Relaxed structures: amorphous Ta75Zr19Nb6 oxide

A learned potential made each cell by melting and quenching, and DFT then relaxed it at 0 K.

A cell of the glass, with its volume free (Nb2O70Ta22Zr5), relaxed in r2SCAN+rVV10:
99
Lattice="11.0541 0 0 0 11.0541 0 0 0 11.0541" pbc="T T T"
O 8.248 10.319 0.117
O 10.417 8.462 0.308
O 5.352 5.763 0.442
Ta 8.446 8.134 0.395
O 2.705 1.144 0.616
Ta 3.223 10.225 0.604
O 10.585 0.833 0.703
O 7.572 3.977 0.858
O 8.693 6.35 0.945
O 6.632 8.482 0.856
O 5.103 10.947 0.888
O 2.59 6.688 1
Ta 9.472 4.587 1.1
Nb 3.602 2.57 1.41
O 5.546 3.042 1.587
Ta 6.658 10.247 1.636
O 2.685 4.08 1.832
O 0.096 5.259 1.821
O 9.531 2.8 1.914
O 7.576 0.811 2.197
O 8.66 9.098 2.295
O 2.775 9.755 2.28
Ta 1.704 6.001 2.428
Ta 10.612 1.334 2.648
Zr 7.372 2.713 2.617
O 11.018 10.51 2.853
O 3.836 1.65 3.09
O 1.008 7.681 3.057
O 1.152 2.069 3.162
O 8.422 4.534 3.207
O 6.051 9.621 3.27
O 3.79 7.574 3.473
Ta 10.036 9.068 3.575
O 6.814 6.991 3.854
O 9.721 7.14 3.853
O 9.495 1.541 4.17
O 2.049 5.243 4.229
Zr 2.269 8.951 4.186
Ta 8.333 6.038 4.281
Ta 5.307 8.139 4.368
Ta 2.62 1.592 4.533
O 6.794 2.446 4.571
O 1.999 10.953 4.627
O 9.166 10.079 4.914
O 3.731 3.393 5.149
O 4.139 9.552 5.118
O 0.312 9.047 5.18
Zr 8.266 1.049 5.736
O 1.402 2.673 5.81
O 5.005 6.855 5.786
O 3.993 1.032 5.856
Ta 5.308 2.693 6.018
Nb 2.066 4.579 5.954
O 8.707 5.733 6.045
O 2.46 7.737 5.969
O 6.379 9.154 5.993
O 6.106 4.425 6.346
O 6.314 0.932 6.435
O 0.611 5.829 6.414
Ta 10.426 9.803 6.697
Ta 5.066 10.478 6.651
O 0.206 0.481 6.776
O 9.392 8.128 7.002
O 8.603 2.397 7.118
O 3.416 5.05 7.174
O 8.639 10.619 7.209
Ta 5.464 5.933 7.343
Ta 10.13 6.256 7.375
O 3.421 10.03 7.62
O 6.973 6.881 7.73
Ta 2.721 8.31 7.673
Ta 0.926 1.979 7.807
O 4.715 2.759 7.787
Zr 7.491 8.883 7.844
O 0.836 8.992 7.77
O 1.45 3.837 7.905
O 9.815 4.555 8.022
O 4.281 7.344 8.319
O 5.959 10.078 8.293
O 2.432 1.743 8.806
Ta 8.812 3.174 8.878
Ta 3.294 3.722 8.869
O 10.549 1.887 9.034
O 10.618 6.978 9.028
O 4.963 5.023 9.127
O 10.259 10.103 9.136
O 7.236 4.053 9.353
O 2.036 7.579 9.405
O 8.145 8.154 9.632
Ta 0.413 8.632 9.816
O 8.203 1.645 9.959
O 2.613 4.991 9.996
Ta 9.517 0.37 10.341
Zr 3.795 6.731 10.405
O 4.326 3.031 10.535
O 9.816 4.025 10.47
O 1.622 9.89 10.59
Ta 5.936 4.162 10.856
O 4.013 8.701 10.868

A cell of the glass, with its volume free (Nb2O72Ta22Zr6), relaxed in r2SCAN+rVV10:
102
Lattice="11.3176 0 0 0 11.3176 0 0 0 11.3176" pbc="T T T"
O 3.566 4.713 0.031
Zr 10.498 7.503 0.121
O 0.351 0.253 0.217
O 6.149 5.381 0.236
O 8.472 7.562 0.233
O 1.192 8.004 0.184
O 0.623 4.528 0.268
Ta 7.717 0.326 0.357
O 7.436 2.124 0.407
Ta 2.564 9.181 0.434
O 2.528 1.891 0.648
O 8.562 4.866 0.684
Ta 4.445 6.354 0.667
Ta 7.594 6.343 1.327
O 5.927 7.543 1.363
O 9.209 0.087 1.494
O 6.771 10.441 1.632
O 4.702 2.482 1.664
O 4.076 9.496 1.741
Ta 10.996 10.83 1.762
O 10.448 8.973 1.929
Ta 0.267 4.613 2.045
O 10.616 6.293 1.971
O 1.585 9.93 1.993
O 3.522 6.584 2.219
O 10.313 3.331 2.454
Ta 5.733 9.198 2.515
Nb 3.081 1.963 2.787
O 1.429 2.9 2.93
O 8.225 7.515 2.868
O 6.992 5.254 2.998
O 0.014 0.548 3.258
O 1.48 5.418 3.313
O 2.965 0.273 3.428
Zr 10.375 7.743 3.59
O 5.868 7.611 3.946
O 1.049 8.009 3.951
Ta 10.973 2.384 4.096
Zr 2.167 9.772 4.096
O 3.933 2.681 4.232
Ta 2.818 6.436 4.152
O 5.61 10.053 4.181
Ta 7.398 6.426 4.374
O 3.56 8.271 4.389
O 4.202 5.293 4.459
O 9.286 1.92 4.596
O 9.319 6.216 4.727
O 9.624 9.15 4.796
O 10.924 4.134 4.961
O 6.685 2.445 5.22
Zr 5.226 3.712 5.37
Ta 5.274 8.662 5.614
O 1.054 10.423 5.582
O 8.005 11.246 5.648
O 0.659 1.747 5.658
O 6.616 5.344 5.83
O 7.4 8.021 5.806
O 2.407 6.37 6.068
Nb 8.514 9.643 6.227
Ta 8.223 1.884 6.274
O 3.677 9.749 6.292
Ta 9.993 5.088 6.36
O 8.696 3.7 6.544
O 11.09 6.793 6.718
Ta 0.327 0.335 6.847
O 5.161 7.2 6.804
O 6.248 9.842 6.862
O 9.848 1.191 7.119
O 4.588 3.035 7.173
O 10.329 10.046 7.17
O 8.67 6.222 7.38
Ta 1.404 6.88 7.55
O 11.037 4.322 7.707
Ta 6.85 6.35 7.69
O 2.118 0.376 7.832
O 7.013 1.695 7.906
O 1.78 8.68 8.095
Ta 3.136 10.046 8.061
O 4.791 0.032 8.317
O 8.202 9.858 8.289
Ta 5.219 1.882 8.472
Ta 6.214 9.67 8.794
O 0.067 0.272 8.902
O 6.742 4.951 8.869
O 1.533 5.67 8.903
O 6.762 7.826 8.92
O 4.447 8.97 8.916
Ta 9.854 10.487 9.112
Ta 11.188 4.415 9.612
O 3.536 1.866 9.675
O 0.932 2.825 9.672
O 9.447 3.649 9.8
O 10.526 6.187 10.016
Zr 1.601 1.074 10.111
O 5.667 2.863 10.125
O 8.917 0.371 10.193
O 10.361 9.167 10.235
O 2.595 10.378 10.292
O 6.526 10.733 10.34
Zr 7.616 3.887 10.559
O 3.739 7.755 11.025
Ta 4.038 2.909 11.288

A cell of the glass, with its volume free (NbO72Ta23Zr6), relaxed in r2SCAN+rVV10:
102
Lattice="11.1539 0 0 0 11.1539 0 0 0 11.1539" pbc="T T T"
O 8.886 5.65 0.186
O 6.974 2.963 0.286
O 3.016 4.63 0.826
O 4.436 2.241 0.871
O 2.14 9.697 1.031
O 0.554 3.008 1.322
Ta 1.003 4.853 1.343
O 4.697 7.793 1.297
Nb 2.888 8.007 1.311
O 10.418 10.963 1.261
O 8.906 1.991 1.619
Zr 3.104 0.549 1.69
O 7.261 7.402 1.657
O 9.865 8.196 1.665
Ta 6.217 9.053 1.698
Ta 8.887 6.507 1.815
O 5.8 4.295 1.988
Ta 7.46 3.187 2.085
O 1.75 6.593 2.121
O 7.816 10.046 2.135
O 4.7 10.307 2.174
Ta 10.646 1.74 2.279
Ta 4.061 3.818 2.28
O 10.679 5.436 2.418
O 1.223 0.786 2.614
O 8.374 4.7 2.712
Ta 9.641 9.795 2.659
O 3.47 2.098 3.078
O 4.157 5.661 3.346
O 6.671 2.146 3.406
O 2.188 4.257 3.4
O 3.069 8.145 3.458
O 0.207 9.379 3.622
O 10.195 0.446 3.731
O 10.258 3.022 3.678
O 6.034 8.6 3.781
O 8.993 6.872 3.851
Ta 2.421 6.348 4.014
O 2.778 10.756 3.976
O 6.687 5.987 4.235
Ta 4.357 9.646 4.24
Zr 9.907 5.035 4.425
O 4.751 3.591 4.517
O 8.758 9.36 4.485
Ta 0.898 10.846 4.54
O 5.558 11.052 4.749
O 0.719 6.042 4.811
Ta 2.603 2.711 4.877
Ta 5.646 1.747 5.026
Ta 7.517 7.668 4.962
O 1.015 1.696 5.128
Ta 5.177 5.515 5.183
O 8.167 0.891 5.349
O 8.405 3.811 5.533
Zr 9.945 2.108 5.582
O 3.808 1.563 5.702
O 3.412 6.363 5.674
O 10.871 4.005 5.921
O 4.052 9.054 5.895
O 10.478 0.131 6.137
O 1.4 9.857 6.12
O 2.504 3.946 6.207
O 5.865 7.151 6.155
Ta 8.706 10.505 6.232
O 8.63 6.691 6.298
O 7.499 8.942 6.508
O 6.384 2.126 6.618
O 5.934 4.646 6.72
Zr 1.059 5.183 6.971
O 0.476 7.102 7.195
Ta 7.491 3.693 7.265
O 9.972 9.122 7.388
O 9.151 2.366 7.508
Zr 4.702 8.114 7.597
Ta 1.041 8.801 7.656
Ta 8.833 7.736 7.936
O 8.045 11.112 8
O 2.763 8.286 8.061
O 5.354 9.811 8.243
O 11.091 4.485 8.441
O 8.286 5.032 8.415
O 2.434 5.356 8.555
O 7.038 2.701 8.948
O 4.854 6.655 9.104
O 7.635 8.613 9.088
O 9.894 6.947 9.224
Ta 8.944 1.59 9.318
O 0.749 9.474 9.398
Ta 6.729 10.375 9.409
O 10.588 0.773 9.646
Ta 9.81 5.004 9.677
O 5.337 0.68 9.775
O 4.515 3.89 9.782
Ta 3.582 5.593 9.895
O 9.426 3.189 10.211
Ta 5.562 2.43 10.341
O 7.877 0.49 10.424
Zr 0.649 10.817 10.824
O 0.325 5.305 10.9
O 2.674 7.058 10.871
O 2.146 0.866 11.133
O 6.234 9.551 11.064

A cell of the glass, with its volume free (Nb2O72Ta22Zr6), relaxed in r2SCAN+rVV10:
102
Lattice="11.2549 0 0 0 11.2549 0 0 0 11.2549" pbc="T T T"
Ta 4.154 5.566 0.569
O 0.538 7.455 0.594
Ta 6.605 10.307 0.727
O 8.116 0.091 0.893
O 10.787 0.591 0.899
O 9.134 7.286 0.909
Ta 1.551 1.015 1.021
O 8.613 4.41 1.003
O 2.268 4.84 1.278
O 3.362 7.121 1.331
O 3.374 0.973 1.553
Zr 6.88 3.697 1.729
O 5.365 4.943 1.876
Ta 1.598 6.718 1.969
O 7.129 8.908 2.099
O 1.205 2.523 2.22
O 5.316 10.594 2.196
O 6.147 1.834 2.32
O 1.137 11.02 2.495
O 9.725 9.516 2.579
Ta 8.685 7.779 2.694
Nb 10.451 11.165 2.765
O 0.541 5.342 2.928
Ta 4.603 1.165 2.993
O 7.626 6.249 3.253
O 1.594 8.066 3.253
O 9.351 1.288 3.405
O 3.763 2.867 3.379
Ta 1.995 3.748 3.451
O 2.968 5.623 3.586
O 4.824 7.857 3.568
O 10.134 7.119 3.693
Zr 5.97 9.377 3.804
O 7.25 3.579 3.878
O 7.842 8.665 4.496
O 9.448 4.606 4.619
O 4.881 11.241 4.577
O 1.805 2.189 4.712
O 11.109 10.803 4.673
Ta 10.973 5.715 4.808
Ta 3.902 6.679 4.802
Ta 7.334 5.265 4.853
Zr 1.242 9.153 4.938
Zr 8.757 2.492 4.978
O 5.524 5.695 5.04
O 1.075 4.425 5.055
O 2.352 10.817 5.387
O 3.155 8.394 5.579
Nb 0.804 1.038 5.702
O 0.589 7.303 5.658
O 10.463 2.021 5.871
O 5.736 9.038 5.89
O 7.461 1.416 5.999
O 3.265 5.714 6.321
O 7.867 6.472 6.274
Zr 4.062 10.16 6.309
O 7.898 4.012 6.478
Ta 7.729 8.548 6.501
O 10.387 5.83 6.819
O 9.541 8.368 6.9
O 7.903 10.349 6.931
O 0.709 9.369 6.996
O 1.248 0.915 7.454
Ta 11.197 7.602 7.611
Ta 7.052 0.66 7.688
Ta 8.818 5.099 7.759
O 5.355 11.089 7.845
O 1.48 6.654 8.105
O 3.067 10.297 8.134
Ta 3.156 5.729 8.217
O 6.942 7.991 8.2
O 6.516 2.342 8.448
O 4.318 7.25 8.357
O 9.87 3.814 8.53
O 4.745 4.545 8.554
O 2.033 4.093 8.704
Zr 1.068 10.517 8.69
O 9.902 6.856 9.145
O 8.062 0.281 9.273
O 3.97 1.672 9.3
O 0.311 8.701 9.348
O 10.84 0.329 9.422
O 7.987 5.131 9.499
Ta 5.201 3.086 9.618
Ta 5.668 7.871 9.591
Ta 3.991 11.054 9.712
O 4.425 9.194 10.099
O 2.83 5.894 10.261
Ta 1.757 4.145 10.529
Ta 9.345 4.126 10.535
Ta 9.41 0.37 10.588
O 2.251 11.057 10.574
O 9.25 2.293 10.7
Ta 10.297 7.909 10.711
O 6.888 8.95 10.729
O 5.513 0.16 10.848
O 11.152 4.705 10.798
O 5.524 6.391 10.755
O 9.649 9.622 10.824
O 1.426 2.321 10.868
O 3.818 3.748 10.992
O 6.389 3.233 11.088

A cell of the glass, with its volume free (Nb2O70Ta22Zr5), relaxed in r2SCAN+rVV10:
99
Lattice="11.097 0 0 0 11.097 0 0 0 11.097" pbc="T T T"
O 4.001 1.184 0.148
O 7.374 4.999 0.126
O 3.096 8.438 0.324
Ta 3.503 10.252 0.302
Zr 9.066 0.724 0.375
O 6.568 7.839 0.918
O 4.787 3.275 0.956
Ta 10.521 6.707 1.043
Ta 6.76 9.728 1.009
O 6.99 0.651 1.116
O 1.71 3.522 1.106
O 9.916 4.857 1.094
O 9.769 2.537 1.255
O 2.972 6.011 1.335
O 0.368 8.369 1.413
O 2.101 10.71 1.439
Ta 5.265 1.545 1.67
O 4.98 10.426 1.667
O 10.375 10.995 1.666
Ta 0.049 3.522 2.209
Ta 0.579 9.934 2.41
O 0.677 5.648 2.497
O 9.291 7.162 2.535
O 7.786 9.619 2.589
O 6.647 2.551 2.722
O 3.987 1.472 3.038
O 0.854 2.021 3
Ta 2.357 6.501 3.084
O 4.174 7.38 3.106
O 5.374 4.901 3.442
O 1.533 8.077 3.702
Ta 8.615 8.402 3.8
O 10.359 9.32 3.756
O 10.392 4.014 3.87
O 7.949 4.998 4.103
O 1.544 10.503 4.082
Zr 2.328 1.286 4.213
Nb 6.559 3.633 4.176
O 6.915 7.514 4.204
Ta 5.296 6.623 4.354
O 2.84 5.39 4.485
Ta 9.597 5.359 4.955
O 9.773 7.245 5.127
O 5.422 2.37 5.222
O 8.247 9.663 5.341
O 7.921 2.812 5.428
O 1.941 2.859 5.386
Zr 0.63 8.935 5.398
O 4.399 7.547 5.739
O 10.764 10.885 5.726
O 3.427 0.677 5.946
O 5.79 5.174 5.909
O 0.067 5.081 6.177
O 1.596 7.142 6.2
Zr 2.045 4.529 6.309
O 8.827 4.828 6.64
Ta 9.231 10.508 6.642
Ta 4.75 1.602 6.767
O 2.134 9.444 6.893
Ta 8.226 2.873 7.239
Ta 3.123 7.687 7.153
O 8.392 0.995 7.302
O 3.806 3.16 7.417
O 10.514 9.1 7.402
O 10.202 2.751 7.515
O 3.538 5.728 7.453
Ta 5.194 4.653 7.586
O 6.308 2.974 7.707
O 5.655 0.188 7.772
O 4.793 8.633 7.955
O 0.797 0.472 8.086
O 1.142 4.062 8.125
Ta 10.374 4.848 8.062
O 8.081 9.682 8.114
O 10.135 6.625 8.48
Ta 6.141 9.634 8.634
Ta 1.254 9.824 8.644
O 8.553 4.217 8.848
O 6.182 5.52 8.818
Ta 0.428 2.183 8.922
O 2.304 7.784 8.962
Zr 9.351 8.387 9.232
O 7.16 7.896 9.307
O 2.708 10.444 9.644
O 2.117 2.163 9.776
O 10.645 3.85 9.883
O 11.01 9.378 9.886
O 10.405 1.206 10.052
O 3.209 4.732 10.064
O 5.485 9.939 10.37
O 7.976 2.253 10.509
Ta 6.54 6.585 10.542
O 4.734 6.739 10.453
Ta 2.757 6.627 10.662
Nb 8.826 3.833 10.798
O 0.862 6.392 10.851
O 9.192 7.171 10.88
O 8.243 9.953 10.859
Ta 3.106 3.161 11.071

A cell of the glass, with its volume free (Nb2O72Ta22Zr6), relaxed in r2SCAN+rVV10:
102
Lattice="11.4083 0 0 0 11.4083 0 0 0 11.4083" pbc="T T T"
O 9.494 1.382 0.045
Ta 1.04 4.668 0.196
Ta 9.725 10.955 0.245
O 2.493 1.328 0.294
O 0.186 3.075 0.32
O 9.37 8.907 0.339
Ta 9.531 3.211 0.549
O 0.278 10.943 0.522
O 7.772 3.859 0.611
O 5.388 11.239 0.67
O 5.088 5.125 1.059
O 10.219 4.993 1.185
O 2.834 9.806 1.178
O 5.531 2.43 1.255
Nb 4.652 9.377 1.345
Ta 1.83 0.083 1.442
O 10.921 7.472 1.617
O 1.305 5.397 1.942
O 7.649 8.31 1.881
O 9.566 10.633 2.173
Ta 5.57 0.952 2.318
O 9.543 2.618 2.327
O 4.802 7.78 2.321
Ta 9.6 8.706 2.348
O 7.452 0.87 2.505
Nb 10.949 5.891 2.649
O 3.575 0.511 2.721
O 0.771 0.81 2.835
Ta 5.002 5.618 2.86
O 5.588 10.131 2.873
O 0.062 9.202 3.248
O 6.526 6.381 3.61
O 9.566 7.094 3.586
O 3.34 6.146 3.733
Zr 6.5 8.391 3.678
Ta 8.635 1.746 3.766
O 5.078 4.062 3.821
O 8.359 9.139 4.167
O 5.502 1.32 4.256
O 10.413 4.946 4.289
O 7.674 3.091 4.487
O 0.628 6.897 4.486
O 10.375 1.966 4.619
Ta 0.475 0.928 4.741
Zr 3.654 0.683 4.825
O 2.085 1.98 4.8
O 1.881 10.731 4.794
Ta 0.707 9.117 4.947
O 8.433 0.302 5.097
Ta 2.339 6.289 5.263
O 10.915 10.732 5.34
O 5.43 8.442 5.415
Zr 5.894 3.122 5.523
Ta 10.077 6.418 5.487
O 1.807 4.606 5.825
O 2.28 8.225 5.752
O 10.443 8.381 5.804
Ta 8.986 10.061 5.769
O 4.088 2.436 6.116
O 8.379 6.461 6.23
O 4.085 10.967 6.44
O 6.202 4.885 6.475
O 3.727 6.294 6.665
O 0.576 1.516 6.768
Zr 2.21 2.865 6.799
Ta 4.738 7.809 7.012
O 7.603 9.75 6.979
O 10.965 5.754 7.082
O 6.875 2.321 7.196
O 9.862 10.342 7.516
O 8.856 4.161 7.576
Ta 7.318 5.648 7.738
O 6.15 7.141 8.041
O 1.453 10.473 8.034
Ta 3.295 10.783 8.113
O 3.047 1.349 8.211
O 3.865 8.903 8.215
Zr 11.275 0.325 8.383
O 9.185 1.174 8.449
Ta 8.035 2.652 8.577
O 1.986 3.607 8.647
O 6.561 11.343 8.681
Ta 10.252 5.151 8.789
Ta 8.306 10.417 8.788
O 8.936 6.353 8.944
O 6.784 4.432 9.176
O 7.964 8.71 9.438
O 0.909 1.364 9.679
O 10.137 10.573 9.806
O 4.19 11.07 9.785
Ta 2.601 2.285 9.918
O 9.568 3.64 9.884
O 0.196 5.545 10.115
O 7.083 2.105 10.205
O 4.632 2.228 10.168
Ta 5.841 0.569 10.302
O 7.762 10.914 10.812
O 2.669 3.984 11.063
O 7.281 6.44 11.134
Zr 6.032 3.886 11.16
Ta 7.498 8.174 11.249
O 5.629 8.744 11.284
